Relaxed structures: Pnma SrCaGe(001) on P3221 SiO2(10-10)

2 cells of SrCaGe(001) on 3 of SiO2(10-10), with [010] along [1-210]; the film is strained by −0.2% and −1.0% in the plane and +0.6% along its normal. The learned potential PET-MAD placed the film on the substrate, for up to three pairs of terminations. DFT then relaxed up to 6 Å on each side of the interface, with the rest of the substrate held and the rest of the film rigid, and the same atoms of each slab alone.

The interface (20 Ca, 20 Ge, 90 O, 45 Si and 20 Sr atoms), relaxed in r2SCAN+rVV10:
195
Lattice="4.874 0 0 0 16.1483 0 0 0 57.6" pbc="T T F"
O 0.984 3.945 7.21
O 0.984 9.328 7.21
O 0.984 14.711 7.21
O 2.753 0.761 7.449
O 2.753 6.143 7.449
O 2.753 11.526 7.449
Si 1.468 5.165 7.999
Si 1.468 10.547 7.999
Si 1.468 15.93 7.999
Si 3.839 1.584 8.217
Si 3.839 6.967 8.217
Si 3.839 12.349 8.217
O 0.406 1.032 8.306
O 0.406 6.415 8.306
O 0.406 11.797 8.306
O 3.558 2.802 9.162
O 3.558 8.185 9.162
O 3.558 13.568 9.162
O 1.97 4.863 9.564
O 1.97 10.246 9.564
O 1.97 15.629 9.564
Si 2.636 3.586 10.259
Si 2.636 8.969 10.259
Si 2.636 14.352 10.259
O 1.626 2.469 10.834
O 1.626 7.852 10.834
O 1.626 13.235 10.834
O 3.572 4.16 11.445
O 3.572 9.543 11.445
O 3.572 14.926 11.445
O 4.532 1.18 11.968
O 4.532 6.563 11.968
O 4.532 11.946 11.968
Si 1.129 1.802 12.213
Si 1.129 7.185 12.213
Si 1.129 12.568 12.213
Si 3.569 0 12.514
Si 3.569 5.383 12.514
Si 3.569 10.765 12.514
O 2.092 0.604 12.74
O 2.092 5.987 12.74
O 2.092 11.37 12.74
O 1.107 2.984 13.308
O 1.107 8.367 13.308
O 1.107 13.75 13.308
O 4.112 4.779 13.906
O 4.112 10.161 13.906
O 4.112 15.544 13.906
Si 0.173 3.588 14.475
Si 0.173 8.971 14.475
Si 0.173 14.354 14.475
O 4.112 2.398 15.043
O 4.112 7.781 15.043
O 4.112 13.164 15.043
O 1.107 4.193 15.641
O 1.107 9.575 15.641
O 1.107 14.958 15.641
O 2.092 1.19 16.209
O 2.092 6.573 16.209
O 2.092 11.956 16.209
Si 3.569 1.794 16.435
Si 3.569 7.177 16.435
Si 3.569 12.56 16.435
Si 1.132 0 16.735
Si 1.132 5.383 16.735
Si 1.132 10.765 16.735
O 4.529 0.604 16.961
O 4.529 5.987 16.961
O 4.529 11.37 16.961
O 3.544 2.984 17.529
O 3.544 8.367 17.529
O 3.544 13.75 17.529
O 1.675 4.779 18.127
O 1.675 10.161 18.127
O 1.675 15.544 18.127
Si 2.61 3.588 18.696
Si 2.61 8.971 18.696
Si 2.61 14.354 18.696
O 1.675 2.398 19.264
O 1.675 7.781 19.264
O 1.675 13.164 19.264
O 3.544 4.193 19.862
O 3.544 9.575 19.862
O 3.544 14.958 19.862
O 4.529 1.19 20.43
O 4.529 6.573 20.43
O 4.529 11.956 20.43
Si 1.132 1.794 20.656
Si 1.132 7.177 20.656
Si 1.132 12.56 20.656
Si 3.569 0 20.956
Si 3.569 5.383 20.956
Si 3.569 10.765 20.956
O 2.092 0.604 21.182
O 2.092 5.987 21.182
O 2.092 11.37 21.182
O 1.107 2.984 21.75
O 1.107 8.367 21.75
O 1.107 13.75 21.75
O 4.176 4.844 22.345
O 4.126 10.169 22.336
O 4.117 15.522 22.343
Si 0.278 3.704 22.93
Si 0.347 9.152 22.944
Si 0.154 14.316 22.914
O 4.144 13.163 23.619
O 4.194 2.66 23.692
O 1.368 10.021 23.849
O 4.468 8.13 23.91
O 1.339 4.313 23.971
O 1.134 14.862 24.056
O 2.494 0.85 24.335
O 2.509 6.617 24.465
Si 3.693 1.752 24.905
Si 1.388 16.069 25.048
Si 1.531 5.488 25.062
Si 3.861 7.255 25.106
O 2.413 12.029 25.154
Si 3.839 12.757 25.17
Si 1.386 10.801 25.256
O 0.085 0.843 25.398
O 0.08 6.094 25.462
O 4.872 11.582 25.664
O 3.914 14.051 26.145
O 3.131 2.495 26.222
O 2.197 4.907 26.41
O 3.529 8.071 26.436
O 1.62 9.824 26.516
O 1.851 15.597 26.509
Si 3.284 3.863 27.26
Si 2.948 14.691 27.421
Si 2.456 8.711 27.538
Sr 0.989 1.518 27.804
O 1.432 7.554 28.045
O 2.277 13.341 27.994
Ca 0.854 5.408 28.316
Sr 0.739 11.545 28.271
O 2.229 3.523 28.485
Ge 3.418 0.039 29.3
Ge 3.234 9.843 29.425
Ca 3.118 13.23 30.063
Ca 0.81 8.179 30.206
Sr 3.061 3.151 30.784
Ca 0.846 15.839 31.053
Ge 0.647 5.19 31.451
Ge 0.723 12.891 31.68
Sr 3.187 10.521 32.255
Sr 3.133 6.532 33.104
Sr 3.202 14.564 33.403
Ge 0.735 0.644 34.001
Ge 0.735 8.719 34.001
Ca 0.737 3.742 34.313
Ca 0.737 11.816 34.313
Ca 3.173 1.325 35.654
Ca 3.173 9.399 35.654
Ge 3.174 4.428 35.966
Ge 3.174 12.502 35.966
Sr 0.737 6.726 36.623
Sr 0.737 14.8 36.623
Sr 0.74 2.686 37.924
Sr 0.74 10.76 37.924
Ge 3.177 0.389 38.584
Ge 3.177 8.463 38.584
Ca 3.175 5.365 38.894
Ca 3.175 13.439 38.894
Ca 0.739 7.782 40.241
Ca 0.739 15.856 40.241
Ge 0.738 4.679 40.55
Ge 0.738 12.753 40.55
Sr 3.175 2.382 41.215
Sr 3.175 10.456 41.215
Sr 3.172 6.42 42.508
Sr 3.172 14.494 42.508
Ge 0.735 0.644 43.17
Ge 0.735 8.719 43.17
Ca 0.737 3.742 43.482
Ca 0.737 11.816 43.482
Ca 3.173 1.325 44.824
Ca 3.173 9.399 44.824
Ge 3.174 4.428 45.135
Ge 3.174 12.502 45.135
Sr 0.738 6.696 45.819
Sr 0.738 14.77 45.819
Sr 0.739 2.64 47.094
Sr 0.739 10.715 47.094
Ge 3.174 0.44 47.874
Ge 3.174 8.514 47.874
Ca 3.175 5.437 48.028
Ca 3.175 13.511 48.028
Ge 0.735 4.609 49.506
Ca 0.737 7.57 49.517
Ge 0.735 12.683 49.506
Ca 0.737 15.644 49.517
Sr 3.174 2.862 50.352
Sr 3.174 10.936 50.352

The strained slab of Pnma SrCaGe(001) alone (20 Ca, 20 Ge and 20 Sr atoms), relaxed in r2SCAN+rVV10:
60
Lattice="4.874 0 0 0 16.1483 0 0 0 35.84" pbc="T T F"
Sr 0.692 2.368 7.136
Sr 0.691 10.437 7.135
Ge 3.126 0.619 7.978
Ca 3.122 5.727 7.973
Ge 3.126 8.69 7.978
Ca 3.123 13.804 7.972
Ca 0.689 7.859 9.459
Ca 0.69 15.935 9.457
Ge 0.685 4.783 9.615
Ge 0.685 12.858 9.613
Sr 3.128 2.581 10.397
Sr 3.127 10.656 10.395
Sr 3.129 6.596 11.665
Sr 3.128 14.669 11.666
Ge 0.688 0.792 12.353
Ge 0.688 8.866 12.353
Ca 0.691 3.89 12.665
Ca 0.691 11.964 12.665
Ca 3.127 1.472 14.007
Ca 3.127 9.546 14.007
Ge 3.128 4.575 14.319
Ge 3.128 12.649 14.319
Sr 0.691 6.873 14.976
Sr 0.691 14.947 14.976
Sr 0.694 2.834 16.277
Sr 0.694 10.908 16.277
Ge 3.131 0.537 16.936
Ge 3.131 8.611 16.936
Ca 3.129 5.513 17.246
Ca 3.129 13.587 17.246
Ca 0.692 7.93 18.594
Ca 0.692 16.004 18.594
Ge 0.691 4.827 18.903
Ge 0.691 12.901 18.903
Sr 3.129 2.529 19.567
Sr 3.129 10.604 19.567
Sr 3.126 6.567 20.861
Sr 3.126 14.641 20.861
Ge 0.688 0.792 21.523
Ge 0.688 8.866 21.523
Ca 0.691 3.89 21.835
Ca 0.691 11.964 21.835
Ca 3.127 1.472 23.176
Ca 3.127 9.546 23.176
Ge 3.128 4.575 23.488
Ge 3.128 12.649 23.488
Sr 0.691 6.844 24.172
Sr 0.691 14.918 24.172
Sr 0.693 2.788 25.447
Sr 0.693 10.862 25.447
Ge 3.128 0.588 26.227
Ge 3.128 8.662 26.227
Ca 3.129 5.585 26.381
Ca 3.129 13.659 26.381
Ge 0.689 4.757 27.858
Ca 0.691 7.718 27.869
Ge 0.689 12.831 27.858
Ca 0.691 15.792 27.869
Sr 3.128 3.009 28.705
Sr 3.128 11.083 28.705
